Relaxed structures from a DFT study of Ag on Pd's site in free-standing monolayer PdSe2 (pentagonal)

They can include metastable forms and reference structures, such as a clean host or a free molecule. Learned potentials proposed many of the starting structures, and made any amorphous part.

A slab (AgPd23Se48, charge +2, net moment 1 μB), relaxed in r2SCAN+rVV10:
72
Lattice="16.9274 11.692 0 -16.9274 11.692 0 0 0 18" pbc="T T F"
Se -14.125 10.088 8.162
Se -8.469 10.167 8.215
Se -12.428 13.106 8.181
Se -6.862 13.089 8.239
Se -8.475 16.022 8.241
Se -2.841 16.009 8.245
Se 2.806 15.992 8.235
Se -1.226 18.935 8.237
Se 4.441 18.897 8.2
Se -1.228 1.412 8.288
Se -2.835 4.316 8.305
Se 2.8 4.337 8.281
Se -6.856 7.236 8.251
Se -1.228 7.245 8.281
Se 4.411 7.244 8.289
Se 10.059 7.245 8.265
Se -2.839 10.162 8.266
Se 2.804 10.161 8.284
Se 8.444 10.165 8.284
Se 14.069 10.157 8.266
Se -1.223 13.085 8.258
Se 4.424 13.079 8.274
Se 10.065 13.085 8.278
Se 8.453 16.004 8.264
Pd -11.905 9.455 8.941
Pd 5.028 3.626 9.005
Pd -9.081 6.546 8.999
Pd 7.843 6.549 9.027
Pd -3.445 6.551 9.043
Pd -6.264 9.472 9.008
Pd -0.622 9.475 9.038
Pd 5.023 9.47 9.05
Pd 10.665 9.471 9.034
Ag -14.725 12.393 8.997
Pd -9.083 12.397 8.982
Pd -3.444 12.395 9.011
Pd 2.2 12.394 9.03
Pd 7.846 12.394 9.042
Pd 13.484 12.39 9.042
Pd -6.262 15.319 9.006
Pd -0.62 15.319 9.001
Pd 5.024 15.313 9.015
Pd 10.667 15.316 9.036
Pd -3.441 18.239 9.009
Pd 2.211 18.229 8.972
Pd -0.627 21.163 9.01
Pd -0.621 3.64 9.073
Pd 2.192 6.56 9.061
Se -9.695 8.783 9.725
Se -11.304 11.685 9.72
Se 1.604 20.458 9.732
Se -4.052 2.927 9.816
Se 1.601 3.001 9.838
Se 5.628 5.849 9.794
Se -5.668 5.86 9.793
Se -0.037 5.884 9.829
Se -4.052 8.783 9.785
Se 1.596 8.791 9.815
Se 7.244 8.776 9.802
Se -5.666 11.704 9.767
Se -0.023 11.708 9.787
Se 5.627 11.701 9.799
Se 11.268 11.7 9.8
Se 16.835 11.685 9.821
Se -9.671 14.629 9.757
Se -4.044 14.625 9.764
Se 1.598 14.63 9.773
Se 7.242 14.628 9.788
Se -5.657 17.545 9.775
Se -0.008 17.549 9.75
Se 5.628 17.547 9.76
Se -4.047 20.46 9.79

A slab (AgPd23Se48, charge +1), relaxed in r2SCAN+rVV10:
72
Lattice="16.9274 11.692 0 -16.9274 11.692 0 0 0 18" pbc="T T F"
Se -6.862 7.236 8.242
Se -1.235 7.25 8.243
Se -14.124 10.085 8.181
Se -8.469 10.17 8.225
Se -2.837 10.169 8.245
Se -12.427 13.1 8.185
Se -6.862 13.085 8.245
Se -1.227 13.088 8.249
Se -8.469 16.02 8.229
Se -2.84 16.008 8.243
Se 2.805 15.995 8.243
Se -1.226 18.933 8.248
Se 4.441 18.893 8.217
Se -1.228 1.411 8.272
Se -2.833 4.317 8.278
Se 2.805 4.335 8.26
Se 4.407 7.245 8.256
Se 10.058 7.245 8.254
Se 14.07 10.149 8.259
Se 2.809 10.167 8.251
Se 8.449 10.162 8.252
Se 4.419 13.083 8.252
Se 10.059 13.09 8.25
Se 8.451 16.006 8.255
Pd -0.621 3.642 9.049
Pd 5.03 3.626 8.991
Pd -9.08 6.545 9.004
Pd 7.842 6.55 9.007
Pd -3.446 6.551 9.015
Pd 2.19 6.561 9.027
Pd -11.905 9.453 8.955
Pd -6.263 9.47 9.002
Pd -0.622 9.476 9.009
Pd 5.024 9.471 9.017
Pd 10.663 9.472 9.02
Ag -14.727 12.393 8.998
Pd -9.082 12.4 8.994
Pd -3.443 12.397 9.011
Pd 2.2 12.394 9.013
Pd 7.845 12.391 9.013
Pd 13.484 12.388 9.019
Pd -6.261 15.317 9.002
Pd -0.623 15.317 9.006
Pd 5.023 15.312 9.013
Pd 10.666 15.318 9.019
Pd -3.441 18.238 9.011
Pd 2.211 18.228 8.99
Pd -0.629 21.162 9.017
Se -9.695 8.781 9.734
Se -11.301 11.685 9.731
Se 1.597 20.457 9.748
Se -4.053 2.926 9.79
Se 1.598 3.007 9.819
Se -5.663 5.86 9.779
Se -0.04 5.891 9.796
Se 5.626 5.853 9.767
Se -4.049 8.782 9.767
Se 1.595 8.792 9.78
Se 7.242 8.779 9.778
Se -5.658 11.698 9.772
Se -0.019 11.705 9.774
Se 5.629 11.7 9.776
Se 11.266 11.704 9.775
Se 16.831 11.69 9.816
Se -9.671 14.638 9.752
Se -4.047 14.626 9.772
Se 1.592 14.622 9.774
Se 7.239 14.62 9.777
Se -5.656 17.543 9.768
Se -0.006 17.545 9.763
Se 5.636 17.54 9.774
Se -4.055 20.461 9.788

A slab (AgPd23Se48, net moment 1 μB), relaxed in r2SCAN+rVV10:
72
Lattice="16.9274 11.692 0 -16.9274 11.692 0 0 0 18" pbc="T T F"
Se -12.428 13.151 8.002
Se -14.151 10.046 8.079
Se -6.857 7.23 8.233
Se -8.46 10.159 8.154
Se -2.837 10.164 8.236
Se -6.848 13.094 8.192
Se -1.226 13.089 8.237
Se -8.464 16.029 8.208
Se -2.836 16.016 8.239
Se 2.808 15.984 8.243
Se 4.414 18.885 8.196
Se -2.819 4.298 8.346
Se 2.772 4.331 8.291
Se -1.233 7.242 8.27
Se 4.416 7.246 8.267
Se 10.06 7.251 8.267
Se 2.812 10.168 8.264
Se 8.449 10.166 8.287
Se 14.083 10.173 8.338
Se 4.422 13.08 8.272
Se 10.066 13.085 8.304
Se 8.457 16 8.268
Se -1.229 18.943 8.256
Se -1.201 1.385 8.457
Pd 5.033 3.636 8.936
Pd -11.915 9.448 8.852
Pd -9.076 12.392 8.893
Pd -9.08 6.549 8.984
Pd -3.445 6.546 9.039
Pd 7.844 6.549 9.015
Pd 2.202 6.574 9.035
Pd -6.263 9.47 8.969
Pd -0.626 9.478 9.012
Pd 5.025 9.47 9.035
Ag -14.727 12.394 8.986
Pd -3.443 12.394 8.991
Pd 2.2 12.394 9.02
Pd 7.844 12.394 9.046
Pd -6.259 15.318 8.981
Pd -0.623 15.318 9.002
Pd 5.026 15.309 9.019
Pd -3.443 18.238 9.019
Pd 2.198 18.213 8.99
Pd 10.66 9.469 9.055
Pd 13.478 12.394 9.127
Pd 10.665 15.318 9.058
Pd -0.63 21.153 9.081
Pd -0.612 3.645 9.154
Se -11.33 11.711 9.549
Se -9.711 8.799 9.669
Se -5.666 11.701 9.729
Se -9.684 14.613 9.686
Se 1.631 20.459 9.723
Se 5.628 5.842 9.772
Se -5.666 5.866 9.791
Se -0.014 5.897 9.821
Se -4.055 8.785 9.76
Se 1.592 8.8 9.79
Se 7.236 8.77 9.798
Se -0.022 11.706 9.766
Se 5.627 11.698 9.802
Se 11.253 11.694 9.84
Se -4.049 14.621 9.752
Se 1.589 14.621 9.774
Se 7.238 14.626 9.795
Se -5.658 17.537 9.772
Se -0.014 17.544 9.764
Se 5.635 17.548 9.752
Se -4.06 20.451 9.823
Se -4.062 2.937 9.867
Se 1.624 3.039 9.922
Se 16.84 11.642 9.998

A slab (AgPd23Se48, charge +1), relaxed in HSE06:
72
Lattice="17.0428 11.6918 0 -17.0428 11.6918 0 0 0 17" pbc="T T F"
Se -14.214 10.084 7.713
Se -8.518 10.167 7.744
Se -12.525 13.088 7.721
Se -8.516 16.018 7.743
Se 4.462 18.892 7.732
Se -1.252 1.413 7.783
Se -2.845 4.315 7.795
Se 2.84 4.334 7.774
Se -6.919 7.232 7.757
Se -1.255 7.247 7.762
Se 4.426 7.242 7.774
Se 10.117 7.242 7.77
Se 14.176 10.145 7.781
Se -2.846 10.165 7.762
Se 2.838 10.162 7.769
Se 8.517 10.159 7.77
Se -6.919 13.081 7.758
Se -1.245 13.084 7.762
Se 4.44 13.078 7.765
Se 10.118 13.086 7.769
Se -2.85 16.004 7.757
Se 2.834 15.992 7.754
Se 8.518 16.002 7.77
Se -1.243 18.931 7.766
Pd -0.626 3.645 8.542
Pd 5.067 3.626 8.49
Pd -9.141 6.544 8.496
Pd 7.896 6.55 8.501
Pd -3.471 6.552 8.511
Pd 2.204 6.561 8.522
Pd -11.986 9.45 8.457
Pd -6.306 9.469 8.495
Pd -0.626 9.475 8.505
Pd 5.058 9.471 8.512
Pd 10.735 9.471 8.516
Ag -14.827 12.394 8.5
Pd -9.14 12.398 8.492
Pd -3.466 12.396 8.502
Pd 2.216 12.393 8.505
Pd 7.898 12.391 8.508
Pd 13.572 12.388 8.513
Pd -6.303 15.316 8.493
Pd -0.627 15.316 8.497
Pd 5.057 15.311 8.504
Pd 10.737 15.318 8.515
Pd -3.464 18.237 8.506
Pd 2.227 18.227 8.483
Pd -0.636 21.161 8.514
Se 5.674 5.855 9.24
Se -9.769 8.781 9.209
Se -4.087 8.785 9.24
Se -11.36 11.681 9.218
Se -5.686 11.701 9.241
Se -0.008 11.708 9.244
Se 5.676 11.702 9.248
Se -9.745 14.641 9.225
Se -4.085 14.628 9.24
Se 1.593 14.625 9.241
Se 7.277 14.622 9.248
Se -5.685 17.545 9.239
Se 0.005 17.546 9.233
Se 5.685 17.541 9.244
Se 1.592 20.454 9.229
Se -4.092 2.928 9.263
Se 1.602 3.011 9.287
Se -5.693 5.863 9.252
Se -0.031 5.893 9.271
Se 1.597 8.794 9.254
Se 7.282 8.782 9.252
Se 11.352 11.707 9.25
Se 16.957 11.701 9.28
Se -4.094 20.461 9.264

A slab (AgPd23Se48, net moment 1 μB), relaxed in HSE06:
72
Lattice="17.0428 11.6918 0 -17.0428 11.6918 0 0 0 17" pbc="T T F"
Se -12.52 13.144 7.532
Se -14.231 10.04 7.605
Se -6.915 7.225 7.744
Se -8.51 10.154 7.665
Se -2.844 10.16 7.741
Se -6.904 13.092 7.691
Se -1.241 13.087 7.74
Se -8.511 16.03 7.714
Se -2.844 16.015 7.743
Se 4.435 18.884 7.716
Se 2.805 4.334 7.8
Se -1.253 7.24 7.781
Se 4.438 7.246 7.778
Se 10.12 7.25 7.777
Se 2.842 10.166 7.773
Se 8.517 10.164 7.804
Se 4.443 13.077 7.783
Se 10.123 13.081 7.826
Se 2.838 15.984 7.753
Se 8.524 15.995 7.784
Se -1.247 18.938 7.769
Se -2.837 4.298 7.86
Se 14.187 10.17 7.86
Se -1.232 1.384 7.97
Pd 5.07 3.638 8.427
Pd -11.99 9.446 8.355
Pd -9.132 12.392 8.382
Pd -9.142 6.547 8.475
Pd -3.47 6.549 8.53
Pd 2.218 6.576 8.522
Pd 7.899 6.551 8.502
Pd -6.304 9.47 8.453
Pd -0.629 9.479 8.497
Pd 5.059 9.472 8.525
Ag -14.827 12.394 8.496
Pd -3.464 12.395 8.468
Pd 2.216 12.394 8.505
Pd 7.896 12.394 8.543
Pd -6.3 15.319 8.46
Pd -0.627 15.317 8.486
Pd 5.06 15.31 8.511
Pd -3.467 18.237 8.508
Pd 2.213 18.213 8.484
Pd -0.622 3.65 8.643
Pd 10.732 9.469 8.551
Pd 13.564 12.396 8.623
Pd 10.736 15.318 8.555
Pd -0.638 21.15 8.578
Se -11.381 11.711 9.03
Se -9.777 8.799 9.142
Se -9.755 14.617 9.147
Se 5.678 5.849 9.239
Se -4.092 8.792 9.223
Se -5.692 11.706 9.183
Se -0.012 11.71 9.227
Se -4.085 14.624 9.208
Se 1.59 14.623 9.237
Se -5.688 17.538 9.235
Se -0.006 17.544 9.231
Se 5.684 17.55 9.223
Se 1.628 20.456 9.202
Se -4.1 2.943 9.34
Se -5.696 5.871 9.262
Se -0.004 5.902 9.286
Se 1.593 8.804 9.255
Se 7.275 8.773 9.268
Se 5.673 11.702 9.27
Se 11.336 11.696 9.318
Se 7.275 14.629 9.267
Se -4.099 20.45 9.296
Se 1.618 3.053 9.391
Se 16.954 11.646 9.468

A slab (AgPd23Se48, charge -1), relaxed in r2SCAN+rVV10:
72
Lattice="16.9274 11.692 0 -16.9274 11.692 0 0 0 18" pbc="T T F"
Se -12.411 13.212 7.818
Se -14.183 9.987 7.976
Se -8.451 10.148 8.104
Se -6.853 7.225 8.245
Se -6.832 13.102 8.16
Se -8.457 16.036 8.194
Se 4.38 18.885 8.196
Se 2.744 4.321 8.32
Se -1.236 7.237 8.311
Se 4.429 7.247 8.266
Se 10.064 7.254 8.274
Se -2.837 10.158 8.256
Se 2.812 10.171 8.281
Se 8.45 10.169 8.312
Se -1.225 13.089 8.252
Se 4.422 13.08 8.299
Se -2.831 16.02 8.25
Se 2.806 15.979 8.263
Se 8.464 15.999 8.291
Se -1.229 18.947 8.273
Se -2.801 4.282 8.422
Se 14.097 10.192 8.402
Se 10.074 13.082 8.35
Se -1.167 1.354 8.637
Pd -11.931 9.453 8.767
Pd -9.075 12.387 8.807
Pd 5.034 3.645 8.882
Pd 7.847 6.548 9.018
Pd -9.081 6.554 8.981
Pd 2.22 6.582 9.035
Pd -6.264 9.469 8.964
Pd -0.628 9.479 9.035
Pd 5.026 9.47 9.047
Ag -14.727 12.396 8.978
Pd -3.444 12.391 8.998
Pd 2.2 12.394 9.04
Pd -6.256 15.32 8.975
Pd -0.624 15.318 9.02
Pd 5.029 15.307 9.036
Pd -3.445 18.237 9.032
Pd 2.18 18.205 9.015
Pd -3.445 6.542 9.079
Pd 10.658 9.467 9.081
Pd 7.844 12.396 9.073
Pd 10.667 15.317 9.099
Pd -0.63 21.146 9.142
Pd 13.478 12.398 9.227
Pd -0.598 3.639 9.254
Se -11.365 11.744 9.371
Se -9.732 8.818 9.617
Se -9.697 14.593 9.629
Se -5.676 11.705 9.713
Se 5.637 17.554 9.748
Se 1.658 20.471 9.706
Se 5.629 5.836 9.77
Se -5.67 5.867 9.819
Se 0.023 5.892 9.849
Se -4.063 8.785 9.779
Se 1.594 8.801 9.805
Se 7.233 8.762 9.811
Se -0.022 11.705 9.781
Se 5.628 11.696 9.825
Se -4.051 14.619 9.754
Se 1.588 14.619 9.794
Se 7.238 14.63 9.816
Se -5.662 17.535 9.78
Se -0.029 17.546 9.788
Se -4.063 20.445 9.848
Se -4.067 2.944 9.941
Se 11.241 11.684 9.894
Se 1.655 3.093 10.034
Se -0.101 23.278 10.182

A slab (AgPd23Se48, charge -1, net moment 2 μB), relaxed in r2SCAN+rVV10:
72
Lattice="16.9274 11.692 0 -16.9274 11.692 0 0 0 18" pbc="T T F"
Se -12.449 13.157 7.968
Se -14.16 10.053 8.053
Se -8.445 10.155 8.148
Se 4.41 18.878 8.14
Se -6.834 13.101 8.192
Se -1.226 13.086 8.216
Se 4.423 13.07 8.248
Se -8.457 16.032 8.219
Se 2.811 15.977 8.213
Se -1.231 18.947 8.24
Se 2.762 4.332 8.304
Se -6.842 7.233 8.256
Se -1.231 7.234 8.297
Se 4.409 7.246 8.263
Se 10.069 7.261 8.288
Se -2.844 10.161 8.269
Se 2.808 10.158 8.261
Se 8.459 10.167 8.314
Se 10.08 13.087 8.346
Se -2.846 16.025 8.252
Se 8.472 15.995 8.287
Se -2.825 4.3 8.425
Se 14.073 10.185 8.385
Se -1.195 1.383 8.504
Pd -11.918 9.445 8.805
Pd 5.027 3.632 8.916
Pd -9.075 12.398 8.867
Pd 2.199 18.208 8.947
Pd -9.08 6.553 8.968
Pd 2.201 6.573 9.047
Pd 7.845 6.557 9.018
Pd -6.256 9.477 8.991
Pd -0.632 9.473 9.03
Pd 5.021 9.469 9.031
Ag -14.726 12.389 8.996
Pd -3.444 12.398 8.997
Pd 2.199 12.389 8.997
Pd -6.251 15.325 8.992
Pd -0.631 15.312 8.985
Pd 5.028 15.301 8.992
Pd -3.443 18.246 9.034
Pd -3.446 6.553 9.091
Pd 10.665 9.474 9.095
Pd 7.843 12.4 9.061
Pd 10.672 15.321 9.105
Pd -0.638 21.146 9.097
Pd -0.616 3.638 9.208
Pd 13.475 12.4 9.185
Se -11.331 11.705 9.48
Se 5.629 5.838 9.748
Se -9.706 8.801 9.654
Se -5.665 11.712 9.737
Se -9.68 14.608 9.681
Se 1.588 14.618 9.742
Se -0.011 17.544 9.733
Se 5.627 17.548 9.695
Se 1.64 20.452 9.691
Se -5.669 5.874 9.829
Se -4.056 8.796 9.805
Se 1.595 8.803 9.798
Se 7.238 8.771 9.815
Se -0.024 11.714 9.754
Se 5.621 11.699 9.782
Se -4.044 14.625 9.768
Se 7.239 14.632 9.808
Se -5.653 17.54 9.786
Se -4.066 2.939 9.941
Se 1.635 3.034 9.943
Se -0.01 5.901 9.853
Se 11.252 11.696 9.888
Se -4.056 20.45 9.863
Se -0.08 23.323 10.032

A slab (AgPd23Se48, charge -1), relaxed in HSE06:
72
Lattice="17.0428 11.6918 0 -17.0428 11.6918 0 0 0 17" pbc="T T F"
Se -12.491 13.211 7.308
Se -14.26 9.973 7.505
Se -8.505 10.14 7.581
Se -6.89 13.103 7.613
Se -6.913 7.215 7.73
Se -2.842 10.153 7.708
Se -1.237 13.091 7.714
Se -8.504 16.041 7.671
Se -2.835 16.026 7.733
Se 4.4 18.885 7.721
Se 2.775 4.324 7.802
Se -1.255 7.227 7.783
Se 4.455 7.248 7.755
Se 10.126 7.259 7.78
Se 2.846 10.171 7.761
Se 8.52 10.171 7.837
Se 4.447 13.082 7.802
Se 2.84 15.981 7.769
Se 8.53 15.989 7.808
Se -1.25 18.945 7.788
Se -2.825 4.276 7.929
Se 10.13 13.077 7.892
Se 14.198 10.19 7.952
Se -1.202 1.342 8.178
Pd 5.072 3.649 8.342
Pd -12.002 9.452 8.265
Pd -9.129 12.388 8.26
Pd -6.305 9.469 8.401
Pd -3.462 12.391 8.422
Pd -6.297 15.32 8.418
Pd -3.468 6.543 8.544
Pd -9.143 6.552 8.458
Pd 2.237 6.584 8.49
Pd 7.902 6.551 8.49
Pd -0.631 9.476 8.472
Pd 5.06 9.472 8.52
Ag -14.82 12.39 8.504
Pd 2.216 12.394 8.5
Pd -0.628 15.316 8.483
Pd 5.062 15.311 8.528
Pd -3.471 18.236 8.517
Pd 2.195 18.203 8.512
Pd 10.729 9.467 8.59
Pd 7.894 12.396 8.581
Pd 10.737 15.318 8.604
Pd -0.608 3.643 8.735
Pd 13.56 12.399 8.747
Pd -0.64 21.139 8.661
Se -11.411 11.753 8.825
Se -9.787 8.819 9.074
Se -5.698 11.71 9.113
Se -9.767 14.597 9.055
Se 5.681 5.843 9.217
Se -4.098 8.798 9.194
Se 1.592 8.807 9.231
Se -0.015 11.706 9.198
Se -4.088 14.616 9.17
Se 1.586 14.616 9.24
Se -5.694 17.528 9.228
Se -0.023 17.539 9.249
Se 5.686 17.56 9.217
Se 1.658 20.465 9.198
Se -5.698 5.881 9.273
Se 0.032 5.902 9.279
Se 7.266 8.762 9.273
Se 5.668 11.698 9.288
Se 7.274 14.635 9.294
Se -4.107 20.438 9.337
Se -4.106 2.956 9.424
Se 11.321 11.684 9.395
Se 1.65 3.118 9.491
Se -0.115 23.269 9.692

A slab (AgPd23Se48, charge -2, net moment 1 μB), relaxed in r2SCAN+rVV10:
72
Lattice="16.9274 11.692 0 -16.9274 11.692 0 0 0 18" pbc="T T F"
Se -12.444 13.221 7.693
Se -14.232 10.01 7.966
Se -8.447 10.139 7.995
Se -6.842 13.113 8.07
Se -8.458 16.048 8.102
Se 4.36 18.882 8.124
Se -6.85 7.212 8.231
Se 4.416 7.247 8.213
Se -2.818 10.151 8.23
Se 2.801 10.172 8.249
Se -1.196 13.105 8.214
Se -2.814 16.04 8.235
Se 2.793 15.98 8.224
Se 2.713 4.331 8.283
Se -1.219 7.229 8.346
Se 10.057 7.279 8.289
Se 8.455 10.174 8.337
Se 4.42 13.077 8.267
Se 8.472 15.981 8.303
Se -1.207 18.977 8.303
Se 10.078 13.084 8.446
Se -2.787 4.272 8.537
Se 14.108 10.206 8.516
Pd -11.957 9.458 8.67
Pd -9.086 12.386 8.684
Se -1.146 1.352 8.771
Pd 5.009 3.642 8.78
Pd -9.091 6.554 8.926
Pd -6.264 9.473 8.893
Pd -3.43 12.4 8.933
Pd -6.256 15.324 8.897
Pd 7.832 6.547 8.972
Pd 2.221 6.588 9.024
Pd -0.613 9.484 9.033
Pd 5.011 9.463 9.014
Ag -14.724 12.397 8.992
Pd 2.2 12.397 9.013
Pd -0.612 15.329 9.008
Pd 5.012 15.308 9.002
Pd -3.431 18.249 9.046
Pd 2.18 18.205 8.99
Pd -3.436 6.55 9.126
Pd 10.66 9.472 9.134
Pd 7.831 12.397 9.108
Se -11.385 11.752 9.238
Pd 10.67 15.323 9.165
Pd -0.61 21.151 9.226
Pd -0.571 3.643 9.348
Pd 13.487 12.407 9.344
Se -9.746 8.833 9.505
Se -9.711 14.589 9.501
Se -5.674 11.714 9.602
Se 5.607 5.815 9.703
Se -4.051 14.624 9.7
Se -5.654 17.518 9.734
Se 5.615 17.566 9.684
Se 1.686 20.464 9.723
Se -5.672 5.889 9.831
Se -4.067 8.814 9.758
Se 1.609 8.812 9.799
Se 7.214 8.752 9.792
Se -0.02 11.718 9.761
Se 5.597 11.685 9.809
Se 1.598 14.622 9.774
Se 7.214 14.643 9.822
Se -0.017 17.548 9.799
Se 0.044 5.909 9.897
Se -4.064 20.437 9.92
Se 1.707 3.085 10.036
Se 11.248 11.678 9.969
Se -4.071 2.958 10.051
Se -0.075 23.264 10.307

A slab (AgPd23Se48, net moment 1 μB), relaxed in HSE06:
72
Lattice="17.0428 11.6918 0 -17.0428 11.6918 0 0 0 17" pbc="T T F"
Se -12.518 13.142 7.54
Se -14.227 10.041 7.61
Se -6.915 7.227 7.746
Se -8.509 10.154 7.676
Se -6.903 13.089 7.704
Se -1.243 13.083 7.746
Se -8.51 16.025 7.718
Se -2.845 16.01 7.746
Se 2.836 15.983 7.747
Se 4.435 18.886 7.715
Se 2.806 4.331 7.8
Se -1.252 7.239 7.784
Se 4.437 7.242 7.774
Se 10.12 7.245 7.766
Se -2.844 10.158 7.752
Se 2.839 10.163 7.768
Se 8.516 10.162 7.784
Se 14.188 10.168 7.844
Se 4.441 13.077 7.77
Se 10.123 13.082 7.804
Se 8.524 15.998 7.771
Se -1.246 18.935 7.761
Se -2.835 4.299 7.851
Se -1.229 1.384 7.961
Pd 5.07 3.637 8.432
Pd -11.989 9.445 8.365
Pd -9.132 12.391 8.395
Pd -9.142 6.547 8.472
Pd -3.469 6.547 8.53
Pd 7.899 6.549 8.497
Pd 2.219 6.573 8.52
Pd -6.304 9.469 8.462
Pd -0.628 9.477 8.502
Pd 5.059 9.471 8.514
Pd 10.732 9.468 8.531
Ag -14.827 12.392 8.5
Pd -3.464 12.393 8.478
Pd 2.216 12.393 8.5
Pd 7.896 12.393 8.522
Pd -6.299 15.318 8.467
Pd -0.627 15.315 8.486
Pd 5.059 15.308 8.499
Pd 10.736 15.316 8.54
Pd -3.467 18.236 8.501
Pd 2.213 18.212 8.48
Pd -0.621 3.649 8.636
Pd 13.564 12.394 8.605
Pd -0.638 21.148 8.567
Se -11.382 11.709 9.04
Se 5.679 5.85 9.238
Se -9.776 8.795 9.15
Se -4.092 8.788 9.231
Se -5.691 11.704 9.197
Se -0.009 11.708 9.231
Se -9.756 14.618 9.155
Se -4.084 14.624 9.215
Se 1.592 14.622 9.233
Se 7.276 14.627 9.25
Se -5.688 17.54 9.231
Se -0.006 17.543 9.225
Se 5.684 17.546 9.218
Se 1.626 20.454 9.2
Se -4.101 2.939 9.325
Se -5.696 5.866 9.257
Se -0.003 5.899 9.286
Se 1.596 8.802 9.254
Se 7.277 8.774 9.253
Se 5.675 11.701 9.254
Se 11.335 11.696 9.296
Se -4.1 20.452 9.281
Se 1.617 3.052 9.39
Se 16.95 11.643 9.46

A slab (AgPd23Se48, charge -1), relaxed in HSE06:
72
Lattice="17.0428 11.6918 0 -17.0428 11.6918 0 0 0 17" pbc="T T F"
Se -12.506 13.213 7.314
Se -14.257 9.965 7.495
Se -8.51 10.136 7.57
Se -6.895 13.105 7.59
Se -6.917 7.209 7.728
Se -2.842 10.153 7.686
Se -1.234 13.093 7.7
Se -8.508 16.045 7.666
Se -2.832 16.029 7.723
Se 4.404 18.877 7.728
Se 2.77 4.324 7.813
Se -1.255 7.226 7.773
Se 4.455 7.25 7.764
Se 10.123 7.263 7.788
Se 2.85 10.172 7.77
Se 4.452 13.08 7.828
Se 2.845 15.977 7.782
Se 8.528 15.984 7.831
Se -1.248 18.945 7.789
Se -2.827 4.274 7.928
Se 8.52 10.173 7.864
Se 10.129 13.075 7.922
Se 14.199 10.193 7.963
Se -1.201 1.347 8.186
Pd -9.131 12.387 8.244
Pd 5.068 3.649 8.344
Pd -12 9.447 8.261
Pd -6.306 9.468 8.383
Pd -3.462 12.391 8.399
Pd -6.299 15.32 8.402
Pd -3.467 6.544 8.537
Pd -9.144 6.551 8.468
Pd 2.236 6.586 8.496
Pd 7.901 6.551 8.495
Pd -0.633 9.476 8.461
Pd 5.059 9.471 8.537
Ag -14.824 12.395 8.502
Pd 2.215 12.393 8.509
Pd -0.628 15.316 8.479
Pd -3.47 18.235 8.516
Pd 2.195 18.201 8.515
Pd 10.73 9.466 8.609
Pd 7.893 12.396 8.614
Pd 5.065 15.31 8.553
Pd 10.737 15.318 8.622
Pd -0.612 3.648 8.742
Pd -0.636 21.137 8.661
Se -11.411 11.748 8.816
Pd 13.564 12.4 8.762
Se -9.768 14.594 9.045
Se -9.785 8.821 9.073
Se -5.698 11.711 9.087
Se -4.089 14.613 9.149
Se 5.679 5.839 9.222
Se -4.097 8.802 9.176
Se 1.585 8.808 9.233
Se -0.022 11.706 9.19
Se 1.581 14.615 9.248
Se -5.692 17.523 9.223
Se -0.023 17.538 9.249
Se 5.687 17.562 9.236
Se 1.661 20.464 9.193
Se -5.695 5.886 9.275
Se 0.026 5.908 9.281
Se 7.264 8.757 9.291
Se 5.666 11.694 9.316
Se 7.275 14.635 9.325
Se -4.103 20.434 9.344
Se -4.101 2.96 9.433
Se 11.328 11.683 9.418
Se 1.644 3.131 9.51
Se -0.103 23.267 9.686

A slab (AgPd23Se48, charge +1), relaxed in rev-vdW-DF2:
72
Lattice="17.0348 11.7633 0 -17.0348 11.7633 0 0 0 18" pbc="T T F"
Se 2.826 4.366 8.246
Se -6.909 7.282 8.225
Se -1.247 7.298 8.229
Se 4.432 7.292 8.242
Se 10.118 7.292 8.238
Se -14.205 10.146 8.169
Se -8.519 10.235 8.207
Se -2.851 10.234 8.23
Se 2.83 10.231 8.237
Se 8.505 10.227 8.238
Se -12.501 13.184 8.17
Se -6.908 13.167 8.228
Se -1.238 13.171 8.234
Se 4.445 13.164 8.236
Se 10.119 13.172 8.237
Se -8.518 16.123 8.21
Se -2.855 16.108 8.229
Se 2.827 16.093 8.225
Se 8.506 16.105 8.24
Se 4.469 19.009 8.201
Se -1.237 19.05 8.234
Se -1.244 1.426 8.26
Se -2.853 4.346 8.267
Se 14.159 10.214 8.252
Pd 5.063 3.649 8.989
Pd -9.139 6.585 8.999
Pd -3.469 6.592 9.013
Pd 2.204 6.599 9.027
Pd 7.892 6.59 9.004
Pd -11.978 9.508 8.953
Pd -6.304 9.527 8.996
Pd -0.625 9.533 9.007
Pd 5.055 9.527 9.015
Pd 10.73 9.529 9.017
Ag -14.82 12.47 8.998
Pd -9.14 12.475 8.987
Pd -3.466 12.472 9.006
Pd 2.215 12.469 9.01
Pd 7.894 12.466 9.011
Pd 13.568 12.464 9.02
Pd -6.301 15.409 8.997
Pd -0.625 15.411 9.001
Pd 5.055 15.405 9.009
Pd 10.731 15.411 9.018
Pd -3.462 18.349 9.009
Pd 2.226 18.338 8.983
Pd -0.633 21.289 9.015
Pd -0.629 3.667 9.05
Se -9.756 8.831 9.743
Se -11.365 11.75 9.741
Se -4.087 2.939 9.803
Se 1.6 3.029 9.831
Se -5.698 5.893 9.788
Se -0.039 5.927 9.805
Se 5.666 5.885 9.776
Se -4.079 8.833 9.776
Se 1.602 8.842 9.789
Se 7.285 8.829 9.788
Se -5.691 11.765 9.778
Se -0.014 11.774 9.782
Se 5.667 11.767 9.786
Se 11.338 11.771 9.786
Se 16.932 11.756 9.828
Se -9.732 14.724 9.757
Se -4.076 14.711 9.778
Se 1.6 14.708 9.781
Se 7.281 14.705 9.787
Se -5.689 17.646 9.776
Se -0.002 17.649 9.77
Se 5.675 17.642 9.783
Se -4.086 20.579 9.801
Se 1.605 20.573 9.756
